Relaxed crystal structures

MnFeGa (Pnma), relaxed in r2SCAN:
{"group": "Pnma", "cell": {"a": 4.999, "b": 4.115, "c": 7.698}, "sites": [["Mn", "4c", 0.1133, 0.25, 0.1782], ["Fe", "4c", 0.1366, 0.25, 0.52], ["Ga", "4c", 0.1817, 0.25, 0.8499]]}

Mn5ZnGa4 (P4/mmm), relaxed in r2SCAN:
{"group": "P4/mmm", "cell": {"a": 2.789, "c": 18.107}, "sites": [["Mn", "1a", 0, 0, 0], ["Mn", "2g", 0, 0, 0.2001], ["Mn", "2g", 0, 0, 0.3996], ["Zn", "1d", 0.5, 0.5, 0.5], ["Ga", "2h", 0.5, 0.5, 0.1002], ["Ga", "2h", 0.5, 0.5, 0.3004]]}

MnCo2Ga4 (P4/mmm), relaxed in r2SCAN:
{"group": "P4/mmm", "cell": {"a": 4.041, "c": 5.855}, "sites": [["Mn", "1a", 0, 0, 0], ["Co", "1b", 0, 0, 0.5], ["Co", "1c", 0.5, 0.5, 0], ["Ga", "4i", 0, 0.5, 0.2703]]}

MnCo2Ga4 (Immm), relaxed in r2SCAN:
{"group": "Immm", "cell": {"a": 5.476, "b": 5.927, "c": 5.943}, "sites": [["Mn", "2a", 0, 0, 0], ["Co", "2b", 0, 0.5, 0.5], ["Co", "2c", 0.5, 0.5, 0], ["Ga", "8k", 0.25, 0.25, 0.25]]}

Mn2Fe3Ga3 (Pmmm), relaxed in r2SCAN:
{"group": "Pmmm", "cell": {"a": 3.697, "b": 3.632, "c": 7.712}, "sites": [["Mn", "2q", 0, 0, 0.2509], ["Fe", "1b", 0.5, 0, 0], ["Fe", "1e", 0, 0.5, 0], ["Fe", "1g", 0, 0.5, 0.5], ["Ga", "1d", 0.5, 0, 0.5], ["Ga", "2t", 0.5, 0.5, 0.2375]]}

Mn2Fe3Ga3 (Cm), relaxed in r2SCAN:
{"group": "Cm", "cell": {"a": 8.425, "b": 3.8, "c": 7.295, "beta": 115.75}, "sites": [["Mn", "2a", 0, 0, 0], ["Mn", "2a", 0.2422, 0, 0.3754], ["Fe", "2a", 0.0005, 0, 0.5084], ["Fe", "2a", 0.4928, 0, 0.2587], ["Fe", "2a", 0.5054, 0, 0.7485], ["Ga", "2a", 0.2544, 0, 0.8791], ["Ga", "2a", 0.7504, 0, 0.6203], ["Ga", "2a", 0.7511, 0, 0.1389]]}

Mn3Ga4 (P4/mmm), relaxed in r2SCAN:
{"group": "P4/mmm", "cell": {"a": 4.015, "c": 6.692}, "sites": [["Mn", "1a", 0, 0, 0], ["Mn", "1b", 0, 0, 0.5], ["Mn", "1c", 0.5, 0.5, 0], ["Ga", "4i", 0, 0.5, 0.2633]]}

VMnGa8 (Pm-3m), relaxed in r2SCAN:
{"group": "Pm-3m", "cell": {"a": 5.642}, "sites": [["Mn", "1a", 0, 0, 0], ["V", "1b", 0.5, 0.5, 0.5], ["Ga", "8g", 0.249, 0.249, 0.249]]}

MnFeGa (P63/mmc), relaxed in r2SCAN:
{"group": "P6_3/mmc", "cell": {"a": 4.218, "c": 5.188}, "sites": [["Mn", "2a", 0, 0, 0], ["Fe", "2c", "1/3", "2/3", 0.25], ["Ga", "2d", "1/3", "2/3", 0.75]]}
